Relaxed surfaces of Lu2V2O7 (Fd-3m)

Miller indices refer to the conventional cell with roughly a = 9.9 Å. A slab's termination, or an adsorbate's site, needn't be the most stable one. Unless it was free, the lattice is the bulk crystal's, which may come from another functional.

A (211) slab (16 Lu, 56 O and 16 V atoms, net moment 16 μB), relaxed in r2SCAN+U with the first 32 atoms held:
88
Lattice="7.0034 0 0 0 17.1548 0 0 0 23.3269" pbc="T T F"
O 1.751 10.967 9.055
O 1.751 15.255 9.055
V 1.751 0 9.401
Lu 5.253 0 9.401
O 5.253 2.144 9.401
Lu 1.751 8.577 9.401
V 5.253 8.577 9.401
O 5.253 15.01 9.401
O 1.751 1.9 9.747
O 1.751 6.188 9.747
O 3.801 7.618 10.239
O 6.704 7.618 10.239
O 3.801 11.907 10.239
O 6.704 11.907 10.239
V 0 5.718 10.412
V 3.502 5.718 10.412
Lu 0 14.296 10.412
Lu 3.502 14.296 10.412
O 0.3 3.819 10.585
O 3.202 3.819 10.585
O 0.3 16.685 10.585
O 3.202 16.685 10.585
O 5.253 5.248 11.077
O 5.253 9.537 11.077
V 1.751 2.859 11.423
Lu 5.253 2.859 11.423
O 1.751 9.292 11.423
Lu 1.751 11.437 11.423
V 5.253 11.437 11.423
O 1.751 13.581 11.423
O 5.253 0.47 11.769
O 5.253 13.336 11.769
O 0.315 14.481 6.299
O 2.719 15.569 6.279
O 5.714 6.925 6.569
Lu 6.942 8.731 6.57
O 0.268 10.892 6.592
V 3.728 16.851 6.604
O 3.027 10.952 6.66
O 5.249 3.616 6.998
O 5.234 16.235 7.007
V 5.333 5.344 7.344
O 1.581 7.784 7.259
O 1.77 3.606 7.365
Lu 5.461 14.009 7.447
V 1.592 14.348 7.41
Lu 1.725 5.711 7.689
O 5.204 11.875 7.891
O 3.15 13.329 7.865
O 3.331 0.699 7.997
V 3.448 11.406 8.124
O 0.399 0.542 8.244
V 0.043 11.372 8.214
O 3.795 5.353 8.35
O 0.304 13.3 8.406
Lu 0.136 2.741 8.458
Lu 3.48 2.982 8.455
O 6.745 5.219 8.458
O 6.727 9.408 8.523
O 4.004 9.525 8.585
O 0.501 1.912 12.238
O 3.225 2.03 12.302
O 3.244 6.219 12.366
Lu 6.981 8.455 12.368
Lu 3.638 8.696 12.364
O 3.807 15.292 12.418
O 0.294 6.084 12.474
V 3.544 0.065 12.611
O 3.9 10.894 12.58
V 6.949 0.031 12.7
O 6.833 10.737 12.828
O 1.702 16.718 12.933
O 6.651 15.261 12.963
Lu 5.227 5.727 13.135
V 5.093 14.243 13.415
Lu 1.959 14.583 13.377
V 1.832 6.092 13.48
O 5.271 7.832 13.458
O 5.081 3.654 13.565
O 1.747 7.82 13.824
O 1.729 12.359 13.821
O 3.772 0.543 14.233
O 6.528 0.485 14.164
V 0.224 11.739 14.222
Lu 3.439 2.705 14.255
O 2.215 4.513 14.258
O 6.215 13.017 14.546
O 3.816 14.11 14.526

A (211) slab (16 Lu, 56 O and 16 V atoms, net moment 16 μB), relaxed in r2SCAN+U with the first 28 atoms held:
88
Lattice="7.0034 0 0 0 17.1548 0 0 0 23.3269" pbc="T T F"
O 0.315 14.481 6.3
O 2.719 15.569 6.28
O 5.714 6.925 6.569
Lu 6.942 8.731 6.57
O 0.268 10.892 6.592
V 3.728 16.851 6.604
O 3.027 10.952 6.661
O 5.249 3.616 6.998
O 5.234 16.235 7.007
V 5.333 5.344 7.345
O 1.581 7.784 7.26
O 1.77 3.606 7.366
Lu 5.461 14.009 7.447
V 1.592 14.348 7.41
Lu 1.725 5.711 7.689
O 5.204 11.875 7.891
O 3.15 13.329 7.865
O 3.331 0.699 7.997
V 3.448 11.406 8.125
O 0.399 0.542 8.244
V 0.043 11.372 8.214
O 3.795 5.353 8.35
O 0.304 13.3 8.406
Lu 0.136 2.741 8.458
Lu 3.48 2.982 8.455
O 6.745 5.219 8.459
O 6.727 9.408 8.524
O 4.004 9.525 8.586
O 1.79 10.986 9.027
O 1.692 15.199 9.079
Lu 2.091 8.635 9.234
O 5.216 14.941 9.358
V 1.568 17.065 9.435
O 5.298 2.18 9.536
Lu 5.32 0.018 9.585
O 1.842 1.891 9.691
O 1.811 6.327 9.719
V 5.341 8.832 9.756
O 3.697 12.183 10.227
O 3.924 7.735 10.345
V 0.061 5.781 10.437
V 3.57 5.784 10.405
O 6.616 7.621 10.411
O 3.191 16.86 10.381
O 3.119 3.923 10.455
Lu 6.949 14.236 10.482
Lu 3.416 14.536 10.484
O 0.365 3.823 10.552
O 6.666 11.922 10.604
O 0.198 16.54 10.615
O 5.316 5.205 11.126
V 1.778 2.796 11.178
O 5.445 9.745 11.236
O 1.83 9.29 11.253
Lu 1.799 11.459 11.289
V 4.97 11.727 11.431
Lu 5.516 2.895 11.588
O 1.719 13.716 11.69
O 5.098 13.586 11.808
O 5.292 0.613 11.955
O 0.436 1.95 12.216
O 3.161 2.228 12.345
O 3.31 6.255 12.386
Lu 3.612 8.718 12.448
O 0.399 6.123 12.524
Lu 0.136 8.596 12.453
O 3.726 10.991 12.517
O 3.776 15.565 12.464
V 3.517 0.273 12.734
V 6.934 0.233 12.92
O 1.683 16.922 12.995
Lu 5.317 5.828 13.143
O 0.517 10.718 13.145
O 6.625 15.431 13.253
O 5.346 7.938 13.446
V 1.919 6.182 13.531
V 5.048 14.438 13.509
Lu 1.897 14.8 13.54
O 5.137 3.771 13.655
O 1.899 7.953 13.791
O 5.849 12.791 14.244
O 3.757 0.764 14.327
Lu 3.424 2.924 14.293
O 6.601 0.72 14.388
V 0.258 11.908 14.41
O 2.285 4.743 14.484
O 1.511 12.978 14.678
O 3.835 14.472 14.657

A (211) slab with H added as an adsorbate (1 H, 16 Lu, 56 O and 16 V atoms, net moment 17 μB), relaxed in r2SCAN+U with the first 28 atoms held:
89
Lattice="7.0034 0 0 0 17.1548 0 0 0 23.3269" pbc="T T F"
O 0.315 14.481 6.3
O 2.719 15.569 6.28
O 5.714 6.925 6.569
Lu 6.942 8.731 6.57
O 0.268 10.892 6.592
V 3.728 16.851 6.604
O 3.027 10.952 6.661
O 5.249 3.616 6.998
O 5.234 16.235 7.007
V 5.333 5.344 7.345
O 1.581 7.784 7.26
O 1.77 3.606 7.366
Lu 5.461 14.009 7.447
V 1.592 14.348 7.41
Lu 1.725 5.711 7.689
O 5.204 11.875 7.891
O 3.15 13.329 7.865
O 3.331 0.699 7.997
V 3.448 11.406 8.125
O 0.399 0.542 8.244
V 0.043 11.372 8.214
O 3.795 5.353 8.35
O 0.304 13.3 8.406
Lu 0.136 2.741 8.458
Lu 3.48 2.982 8.455
O 6.745 5.219 8.459
O 6.727 9.408 8.524
O 4.004 9.525 8.586
O 1.809 10.975 9.015
O 1.717 15.192 9.081
Lu 2.081 8.641 9.239
O 5.223 14.925 9.337
Lu 5.402 17.136 9.348
O 5.295 2.145 9.546
V 1.605 17.051 9.479
O 1.845 1.885 9.705
O 1.803 6.322 9.721
V 5.322 8.834 9.755
O 3.916 7.716 10.333
O 3.704 12.183 10.326
O 3.225 16.848 10.348
V 0.054 5.774 10.439
V 3.562 5.773 10.407
O 6.631 7.646 10.44
Lu 6.983 14.247 10.444
O 0.355 3.81 10.535
O 3.113 3.918 10.468
O 6.745 11.93 10.489
Lu 3.474 14.537 10.547
O 0.174 16.548 10.571
O 5.31 5.208 11.13
V 1.773 2.789 11.191
Lu 1.781 11.492 11.241
O 1.856 9.327 11.271
O 5.319 9.73 11.264
V 5.109 11.725 11.446
Lu 5.515 2.863 11.605
O 1.718 13.756 11.71
O 5.215 13.683 11.85
O 5.333 0.66 12.175
O 0.46 2.012 12.288
O 3.173 2.225 12.369
O 3.3 6.276 12.402
Lu 0.11 8.604 12.435
Lu 3.595 8.638 12.445
O 0.397 6.102 12.528
O 3.775 15.614 12.509
V 3.532 0.313 12.833
O 3.648 10.993 12.801
O 0.335 10.762 13.049
O 1.681 16.952 13.005
V 6.946 0.315 13.092
Lu 5.32 5.817 13.146
O 5.349 7.926 13.461
V 5.059 14.505 13.537
O 6.626 15.531 13.463
V 1.898 6.192 13.55
H 3.578 11.459 13.646
Lu 1.885 14.828 13.563
O 5.124 3.778 13.672
O 1.862 7.969 13.793
Lu 3.403 2.955 14.318
O 5.83 12.839 14.34
O 3.709 0.803 14.433
V 0.211 11.903 14.375
O 2.275 4.779 14.524
O 6.727 0.859 14.561
O 1.551 12.88 14.571
O 3.795 14.441 14.65

A (211) slab with H added as an adsorbate (1 H, 16 Lu, 56 O and 16 V atoms, net moment 17 μB), relaxed in r2SCAN+U with the first 28 atoms held:
89
Lattice="7.0034 0 0 0 17.1548 0 0 0 23.3269" pbc="T T F"
O 0.315 14.481 6.3
O 2.719 15.569 6.28
O 5.714 6.925 6.569
Lu 6.942 8.731 6.57
O 0.268 10.892 6.592
V 3.728 16.851 6.604
O 3.027 10.952 6.661
O 5.249 3.616 6.998
O 5.234 16.235 7.007
V 5.333 5.344 7.345
O 1.581 7.784 7.26
O 1.77 3.606 7.366
Lu 5.461 14.009 7.447
V 1.592 14.348 7.41
Lu 1.725 5.711 7.689
O 5.204 11.875 7.891
O 3.15 13.329 7.865
O 3.331 0.699 7.997
V 3.448 11.406 8.125
O 0.399 0.542 8.244
V 0.043 11.372 8.214
O 3.795 5.353 8.35
O 0.304 13.3 8.406
Lu 0.136 2.741 8.458
Lu 3.48 2.982 8.455
O 6.745 5.219 8.459
O 6.727 9.408 8.524
O 4.004 9.525 8.586
O 1.808 10.967 9.014
O 1.714 15.195 9.084
Lu 2.082 8.64 9.233
O 5.211 14.936 9.348
V 1.569 17.056 9.443
O 5.295 2.173 9.537
Lu 5.314 0.007 9.552
O 1.839 1.888 9.691
O 1.801 6.32 9.721
V 5.32 8.829 9.749
O 3.914 7.711 10.328
O 3.697 12.16 10.316
V 0.054 5.776 10.438
V 3.561 5.771 10.4
O 6.626 7.64 10.439
Lu 6.966 14.24 10.449
O 3.195 16.862 10.39
O 0.358 3.819 10.546
O 3.117 3.916 10.459
O 6.734 11.908 10.475
Lu 3.446 14.496 10.512
O 0.186 16.533 10.603
O 5.308 5.205 11.129
V 1.773 2.789 11.174
Lu 1.767 11.473 11.236
O 1.849 9.308 11.272
O 5.317 9.712 11.27
V 5.101 11.701 11.435
Lu 5.508 2.884 11.586
O 1.708 13.724 11.696
O 5.195 13.643 11.836
O 5.297 0.615 11.998
O 0.433 1.961 12.222
O 3.157 2.225 12.346
O 3.298 6.264 12.399
Lu 0.105 8.588 12.436
Lu 3.589 8.623 12.441
O 0.391 6.091 12.528
O 3.764 15.573 12.476
V 3.511 0.277 12.74
O 3.634 10.977 12.793
V 6.929 0.265 12.971
O 0.324 10.75 13.042
O 1.675 16.931 12.995
Lu 5.313 5.805 13.15
O 6.622 15.484 13.362
V 1.896 6.17 13.545
O 5.344 7.911 13.465
V 5.05 14.474 13.508
Lu 1.884 14.807 13.54
H 3.567 11.445 13.638
O 5.124 3.758 13.662
O 1.86 7.946 13.796
O 3.742 0.765 14.34
Lu 3.408 2.915 14.297
O 5.816 12.819 14.34
O 6.631 0.8 14.431
V 0.201 11.889 14.371
O 2.276 4.745 14.502
O 1.54 12.87 14.558
O 3.793 14.432 14.632

A (211) slab with H added as an adsorbate (1 H, 16 Lu, 56 O and 16 V atoms, net moment 17 μB), relaxed in r2SCAN+U with the first 28 atoms held:
89
Lattice="7.0034 0 0 0 17.1548 0 0 0 23.3269" pbc="T T F"
O 0.315 14.481 6.3
O 2.719 15.569 6.28
O 5.714 6.925 6.569
Lu 6.942 8.731 6.57
O 0.268 10.892 6.592
V 3.728 16.851 6.604
O 3.027 10.952 6.661
O 5.249 3.616 6.998
O 5.234 16.235 7.007
V 5.333 5.344 7.345
O 1.581 7.784 7.26
O 1.77 3.606 7.366
Lu 5.461 14.009 7.447
V 1.592 14.348 7.41
Lu 1.725 5.711 7.689
O 5.204 11.875 7.891
O 3.15 13.329 7.865
O 3.331 0.699 7.997
V 3.448 11.406 8.125
O 0.399 0.542 8.244
V 0.043 11.372 8.214
O 3.795 5.353 8.35
O 0.304 13.3 8.406
Lu 0.136 2.741 8.458
Lu 3.48 2.982 8.455
O 6.745 5.219 8.459
O 6.727 9.408 8.524
O 4.004 9.525 8.586
O 1.792 10.989 9.029
O 1.695 15.193 9.088
Lu 2.095 8.632 9.232
O 5.21 14.934 9.369
V 1.568 17.066 9.435
O 5.299 2.179 9.534
Lu 5.316 0.018 9.586
O 1.84 1.893 9.694
O 1.814 6.325 9.719
V 5.343 8.831 9.755
O 3.695 12.2 10.247
O 3.931 7.729 10.339
V 0.064 5.789 10.437
V 3.574 5.785 10.404
O 6.62 7.625 10.411
O 3.19 16.862 10.382
O 0.368 3.83 10.545
O 3.133 3.918 10.455
Lu 6.95 14.237 10.479
Lu 3.417 14.535 10.506
O 6.655 11.93 10.589
O 0.194 16.541 10.614
O 5.32 5.21 11.127
V 1.777 2.806 11.177
O 1.844 9.285 11.248
O 5.431 9.751 11.231
Lu 1.784 11.452 11.291
V 4.971 11.729 11.439
Lu 5.502 2.912 11.578
O 1.705 13.715 11.714
O 5.112 13.579 11.868
O 5.283 0.627 11.956
O 0.424 1.968 12.213
O 3.151 2.24 12.353
O 3.316 6.258 12.388
Lu 3.618 8.719 12.448
O 0.407 6.118 12.526
Lu 0.143 8.611 12.463
O 3.731 10.998 12.541
O 3.758 15.575 12.471
V 3.513 0.289 12.738
V 6.922 0.27 12.927
O 1.676 16.957 13.007
Lu 5.325 5.836 13.144
O 0.501 10.705 13.099
O 6.616 15.477 13.261
O 5.352 7.943 13.448
V 1.925 6.186 13.534
Lu 1.886 14.85 13.528
V 5.058 14.464 13.556
O 5.137 3.78 13.655
O 1.907 7.957 13.795
O 3.76 0.775 14.33
Lu 3.428 2.937 14.299
O 6.589 0.764 14.393
V 0.216 11.913 14.378
O 2.29 4.753 14.497
O 5.925 13.017 14.464
O 3.803 14.53 14.681
O 1.678 13.03 14.827
H 2.469 12.877 15.353

A (211) slab with H added as an adsorbate (1 H, 16 Lu, 56 O and 16 V atoms, net moment 15 μB), relaxed in r2SCAN+U with the first 28 atoms held:
89
Lattice="7.0034 0 0 0 17.1548 0 0 0 23.3269" pbc="T T F"
O 0.315 14.481 6.3
O 2.719 15.569 6.28
O 5.714 6.925 6.569
Lu 6.942 8.731 6.57
O 0.268 10.892 6.592
V 3.728 16.851 6.604
O 3.027 10.952 6.661
O 5.249 3.616 6.998
O 5.234 16.235 7.007
V 5.333 5.344 7.345
O 1.581 7.784 7.26
O 1.77 3.606 7.366
Lu 5.461 14.009 7.447
V 1.592 14.348 7.41
Lu 1.725 5.711 7.689
O 5.204 11.875 7.891
O 3.15 13.329 7.865
O 3.331 0.699 7.997
V 3.448 11.406 8.125
O 0.399 0.542 8.244
V 0.043 11.372 8.214
O 3.795 5.353 8.35
O 0.304 13.3 8.406
Lu 0.136 2.741 8.458
Lu 3.48 2.982 8.455
O 6.745 5.219 8.459
O 6.727 9.408 8.524
O 4.004 9.525 8.586
O 1.791 10.986 9.025
O 1.69 15.202 9.076
Lu 2.087 8.633 9.238
O 5.216 14.941 9.353
V 1.565 17.068 9.435
O 5.299 2.178 9.534
Lu 5.314 0.018 9.574
O 1.841 1.893 9.691
O 1.81 6.324 9.72
V 5.339 8.831 9.756
O 3.698 12.184 10.225
O 3.92 7.737 10.348
V 0.06 5.783 10.44
V 3.57 5.783 10.406
O 6.615 7.621 10.411
O 3.189 16.856 10.381
O 3.128 3.917 10.456
Lu 6.948 14.237 10.477
Lu 3.415 14.537 10.477
O 0.365 3.823 10.555
O 6.665 11.921 10.597
O 0.192 16.542 10.613
O 5.315 5.206 11.13
V 1.778 2.799 11.18
O 5.445 9.745 11.235
O 1.822 9.294 11.257
Lu 1.802 11.464 11.28
V 4.971 11.722 11.427
Lu 5.507 2.896 11.584
O 1.72 13.721 11.674
O 5.1 13.583 11.802
O 5.283 0.608 11.951
O 0.428 1.942 12.21
O 3.154 2.226 12.352
O 3.305 6.252 12.387
O 0.394 6.122 12.527
Lu 0.128 8.592 12.46
Lu 3.605 8.721 12.455
O 3.724 10.992 12.513
O 3.78 15.562 12.47
V 3.514 0.271 12.736
V 6.931 0.23 12.906
O 1.681 16.913 12.982
Lu 5.311 5.827 13.147
O 0.485 10.739 13.131
O 6.627 15.418 13.248
O 5.34 7.934 13.438
V 1.916 6.18 13.532
V 5.052 14.424 13.497
Lu 1.9 14.796 13.526
O 5.133 3.767 13.656
O 1.895 7.953 13.784
O 5.875 12.758 14.217
O 3.75 0.757 14.33
Lu 3.422 2.923 14.3
O 6.598 0.707 14.377
V 0.241 11.85 14.439
O 2.283 4.739 14.482
O 1.498 12.914 14.575
O 3.83 14.418 14.638
H 0.09 11.029 15.853

A (211) slab with H added as an adsorbate (1 H, 16 Lu, 56 O and 16 V atoms, net moment 17 μB), relaxed in r2SCAN+U with the first 28 atoms held:
89
Lattice="7.0034 0 0 0 17.1548 0 0 0 23.3269" pbc="T T F"
O 0.315 14.481 6.3
O 2.719 15.569 6.28
O 5.714 6.925 6.569
Lu 6.942 8.731 6.57
O 0.268 10.892 6.592
V 3.728 16.851 6.604
O 3.027 10.952 6.661
O 5.249 3.616 6.998
O 5.234 16.235 7.007
V 5.333 5.344 7.345
O 1.581 7.784 7.26
O 1.77 3.606 7.366
Lu 5.461 14.009 7.447
V 1.592 14.348 7.41
Lu 1.725 5.711 7.689
O 5.204 11.875 7.891
O 3.15 13.329 7.865
O 3.331 0.699 7.997
V 3.448 11.406 8.125
O 0.399 0.542 8.244
V 0.043 11.372 8.214
O 3.795 5.353 8.35
O 0.304 13.3 8.406
Lu 0.136 2.741 8.458
Lu 3.48 2.982 8.455
O 6.745 5.219 8.459
O 6.727 9.408 8.524
O 4.004 9.525 8.586
O 1.795 10.986 9.027
O 1.706 15.2 9.082
Lu 2.086 8.636 9.237
O 5.206 14.945 9.357
V 1.565 17.067 9.434
O 5.299 2.18 9.537
Lu 5.312 0.021 9.603
O 1.841 1.89 9.696
O 1.808 6.329 9.719
V 5.338 8.832 9.754
O 3.695 12.201 10.237
O 3.92 7.739 10.348
O 3.123 3.92 10.449
V 0.059 5.784 10.438
V 3.566 5.785 10.406
O 6.615 7.627 10.415
Lu 6.958 14.235 10.446
O 3.195 16.849 10.412
O 0.367 3.829 10.548
Lu 3.425 14.558 10.534
O 6.668 11.909 10.576
O 0.198 16.534 10.608
O 5.314 5.21 11.128
V 1.772 2.802 11.185
O 5.433 9.748 11.237
O 1.823 9.299 11.257
Lu 1.794 11.467 11.283
V 4.974 11.731 11.422
Lu 5.499 2.9 11.588
O 1.7 13.718 11.693
O 5.145 13.592 11.795
O 5.281 0.609 11.965
O 0.417 1.964 12.211
O 3.15 2.238 12.352
O 3.304 6.261 12.389
Lu 3.608 8.728 12.446
O 0.394 6.131 12.528
Lu 0.127 8.602 12.454
O 3.721 11.005 12.52
O 3.727 15.539 12.57
V 3.51 0.265 12.754
V 6.929 0.261 12.948
O 1.67 16.952 13.004
Lu 5.312 5.835 13.144
O 0.471 10.74 13.138
O 6.625 15.471 13.285
V 1.914 6.193 13.537
O 5.339 7.947 13.452
V 5.11 14.41 13.504
Lu 1.821 14.82 13.537
O 5.129 3.782 13.657
O 1.893 7.967 13.794
O 3.748 0.779 14.346
Lu 3.416 2.933 14.296
O 6.598 0.764 14.414
V 0.19 11.893 14.431
O 5.735 12.72 14.353
O 2.279 4.76 14.497
O 1.419 13 14.705
O 3.673 14.473 14.802
H 3.673 13.746 15.432

A (211) slab with H added as an adsorbate (1 H, 16 Lu, 56 O and 16 V atoms, net moment 17 μB), relaxed in r2SCAN+U with the first 28 atoms held:
89
Lattice="7.0034 0 0 0 17.1548 0 0 0 23.3269" pbc="T T F"
O 0.315 14.481 6.3
O 2.719 15.569 6.28
O 5.714 6.925 6.569
Lu 6.942 8.731 6.57
O 0.268 10.892 6.592
V 3.728 16.851 6.604
O 3.027 10.952 6.661
O 5.249 3.616 6.998
O 5.234 16.235 7.007
V 5.333 5.344 7.345
O 1.581 7.784 7.26
O 1.77 3.606 7.366
Lu 5.461 14.009 7.447
V 1.592 14.348 7.41
Lu 1.725 5.711 7.689
O 5.204 11.875 7.891
O 3.15 13.329 7.865
O 3.331 0.699 7.997
V 3.448 11.406 8.125
O 0.399 0.542 8.244
V 0.043 11.372 8.214
O 3.795 5.353 8.35
O 0.304 13.3 8.406
Lu 0.136 2.741 8.458
Lu 3.48 2.982 8.455
O 6.745 5.219 8.459
O 6.727 9.408 8.524
O 4.004 9.525 8.586
O 1.779 10.972 9.023
O 1.643 15.214 9.074
Lu 2.093 8.636 9.228
O 5.24 14.952 9.375
V 1.576 17.085 9.414
O 5.305 2.194 9.518
Lu 5.269 0.028 9.584
O 1.842 1.906 9.691
O 1.812 6.305 9.724
V 5.341 8.828 9.751
O 3.698 12.116 10.193
O 3.926 7.726 10.342
O 3.172 16.835 10.342
V 0.059 5.791 10.442
V 3.573 5.784 10.41
O 6.614 7.613 10.398
Lu 3.389 14.517 10.415
O 3.157 3.894 10.457
O 0.375 3.83 10.598
Lu 6.905 14.26 10.63
O 6.661 11.945 10.669
O 0.203 16.606 10.662
O 5.316 5.203 11.126
V 1.782 2.823 11.19
O 1.826 9.265 11.247
O 5.456 9.73 11.24
Lu 1.798 11.447 11.279
V 4.95 11.693 11.425
Lu 5.473 2.882 11.578
O 1.776 13.682 11.657
O 4.97 13.544 11.777
O 5.193 0.64 11.863
O 0.401 1.881 12.179
O 3.084 2.242 12.401
O 3.306 6.239 12.393
Lu 3.607 8.712 12.449
O 3.809 15.586 12.434
O 0.398 6.133 12.526
Lu 0.137 8.593 12.459
O 3.711 10.963 12.518
V 6.981 0.143 12.613
V 3.514 0.279 12.773
O 6.71 15.229 12.889
Lu 5.319 5.824 13.143
O 1.749 16.91 13.068
O 0.574 10.687 13.167
O 5.343 7.929 13.446
V 5.075 14.416 13.43
V 1.916 6.188 13.542
Lu 1.949 14.782 13.509
O 5.121 3.765 13.657
O 1.904 7.953 13.801
O 5.854 12.743 14.147
Lu 3.405 2.949 14.331
O 6.547 0.301 14.379
O 3.865 0.821 14.368
V 0.275 11.903 14.393
H 5.613 0.528 14.538
O 2.261 4.761 14.52
O 3.903 14.473 14.622
O 1.5 13.003 14.689

A (211) slab with H added as an adsorbate (1 H, 16 Lu, 56 O and 16 V atoms, net moment 17 μB), relaxed in r2SCAN+U with the first 28 atoms held:
89
Lattice="7.0034 0 0 0 17.1548 0 0 0 23.3269" pbc="T T F"
O 0.315 14.481 6.3
O 2.719 15.569 6.28
O 5.714 6.925 6.569
Lu 6.942 8.731 6.57
O 0.268 10.892 6.592
V 3.728 16.851 6.604
O 3.027 10.952 6.661
O 5.249 3.616 6.998
O 5.234 16.235 7.007
V 5.333 5.344 7.345
O 1.581 7.784 7.26
O 1.77 3.606 7.366
Lu 5.461 14.009 7.447
V 1.592 14.348 7.41
Lu 1.725 5.711 7.689
O 5.204 11.875 7.891
O 3.15 13.329 7.865
O 3.331 0.699 7.997
V 3.448 11.406 8.125
O 0.399 0.542 8.244
V 0.043 11.372 8.214
O 3.795 5.353 8.35
O 0.304 13.3 8.406
Lu 0.136 2.741 8.458
Lu 3.48 2.982 8.455
O 6.745 5.219 8.459
O 6.727 9.408 8.524
O 4.004 9.525 8.586
O 1.782 10.971 9.019
O 1.656 15.219 9.077
Lu 2.098 8.626 9.227
O 5.247 14.955 9.374
V 1.568 17.088 9.417
O 5.302 2.189 9.509
Lu 5.268 0.032 9.599
O 1.84 1.9 9.679
O 1.811 6.314 9.72
V 5.343 8.819 9.749
O 3.702 12.113 10.189
O 3.928 7.723 10.339
O 3.131 3.907 10.442
V 0.058 5.779 10.434
V 3.57 5.775 10.405
O 6.614 7.608 10.395
Lu 3.401 14.492 10.407
O 3.164 16.856 10.383
O 0.364 3.824 10.555
O 6.669 11.923 10.647
Lu 6.913 14.235 10.621
O 0.214 16.604 10.694
O 5.316 5.2 11.127
V 1.765 2.805 11.184
O 1.829 9.251 11.246
O 5.46 9.717 11.246
Lu 1.8 11.424 11.273
V 4.954 11.673 11.421
Lu 5.503 2.881 11.574
O 1.785 13.66 11.644
O 5.229 0.631 11.824
O 5.003 13.525 11.762
O 0.434 1.916 12.188
O 3.135 2.22 12.335
O 3.308 6.231 12.39
Lu 3.609 8.693 12.448
O 3.848 15.553 12.411
O 0.395 6.114 12.52
Lu 0.137 8.57 12.452
O 3.713 10.953 12.509
V 0.002 0.116 12.656
V 3.536 0.24 12.657
O 6.739 15.172 12.977
O 1.749 16.826 13.01
Lu 5.316 5.807 13.145
O 0.584 10.667 13.155
O 5.345 7.913 13.448
V 5.105 14.373 13.433
V 1.913 6.167 13.533
Lu 1.977 14.721 13.508
O 5.12 3.746 13.655
O 1.902 7.931 13.8
O 5.842 12.685 14.144
O 6.411 0.399 14.288
O 3.836 0.766 14.289
Lu 3.392 2.91 14.272
V 0.275 11.862 14.397
H 5.445 0.513 14.465
O 2.254 4.724 14.491
O 3.921 14.456 14.619
O 1.497 12.962 14.707

A (211) slab with H added as an adsorbate (1 H, 16 Lu, 56 O and 16 V atoms, net moment 17 μB), relaxed in r2SCAN+U with the first 28 atoms held:
89
Lattice="7.0034 0 0 0 17.1548 0 0 0 23.3269" pbc="T T F"
O 0.315 14.481 6.3
O 2.719 15.569 6.28
O 5.714 6.925 6.569
Lu 6.942 8.731 6.57
O 0.268 10.892 6.592
V 3.728 16.851 6.604
O 3.027 10.952 6.661
O 5.249 3.616 6.998
O 5.234 16.235 7.007
V 5.333 5.344 7.345
O 1.581 7.784 7.26
O 1.77 3.606 7.366
Lu 5.461 14.009 7.447
V 1.592 14.348 7.41
Lu 1.725 5.711 7.689
O 5.204 11.875 7.891
O 3.15 13.329 7.865
O 3.331 0.699 7.997
V 3.448 11.406 8.125
O 0.399 0.542 8.244
V 0.043 11.372 8.214
O 3.795 5.353 8.35
O 0.304 13.3 8.406
Lu 0.136 2.741 8.458
Lu 3.48 2.982 8.455
O 6.745 5.219 8.459
O 6.727 9.408 8.524
O 4.004 9.525 8.586
O 1.801 10.993 9.03
O 1.698 15.196 9.085
Lu 2.082 8.632 9.242
O 5.216 14.944 9.359
V 1.552 17.074 9.437
O 5.287 2.19 9.528
Lu 5.284 0.041 9.676
O 1.839 1.887 9.715
O 1.808 6.338 9.718
V 5.337 8.824 9.749
O 3.714 12.21 10.244
V 0.059 5.773 10.432
V 3.565 5.788 10.411
O 6.626 7.639 10.417
O 3.914 7.748 10.354
Lu 6.99 14.247 10.41
O 3.188 16.808 10.421
O 0.345 3.828 10.487
O 3.122 3.928 10.484
Lu 3.435 14.559 10.519
O 6.683 11.899 10.571
O 0.191 16.53 10.634
O 5.313 5.239 11.131
V 1.75 2.819 11.202
O 5.432 9.75 11.236
O 1.825 9.316 11.264
Lu 1.814 11.475 11.274
V 4.996 11.725 11.418
Lu 5.474 2.913 11.589
O 1.713 13.723 11.709
O 5.208 13.603 11.796
O 5.244 0.663 11.928
O 0.431 2.1 12.278
O 3.143 2.209 12.37
O 3.302 6.278 12.396
Lu 0.125 8.593 12.441
Lu 3.61 8.731 12.448
O 0.394 6.141 12.528
O 3.732 11.017 12.52
O 3.83 15.472 12.602
V 3.517 0.29 12.789
V 6.954 0.354 12.976
O 1.727 16.835 12.979
O 0.45 10.764 13.146
Lu 5.31 5.843 13.15
V 1.911 6.207 13.543
O 5.342 7.96 13.458
V 5.176 14.439 13.475
O 6.61 15.351 13.471
Lu 1.902 14.798 13.565
O 5.086 3.802 13.658
O 1.887 7.985 13.791
Lu 3.383 2.939 14.302
O 5.637 12.739 14.282
O 3.726 0.782 14.383
V 0.121 11.917 14.403
O 6.642 0.782 14.478
O 2.264 4.781 14.508
O 1.347 12.996 14.75
O 3.759 14.461 14.81
H 3.814 13.728 15.431
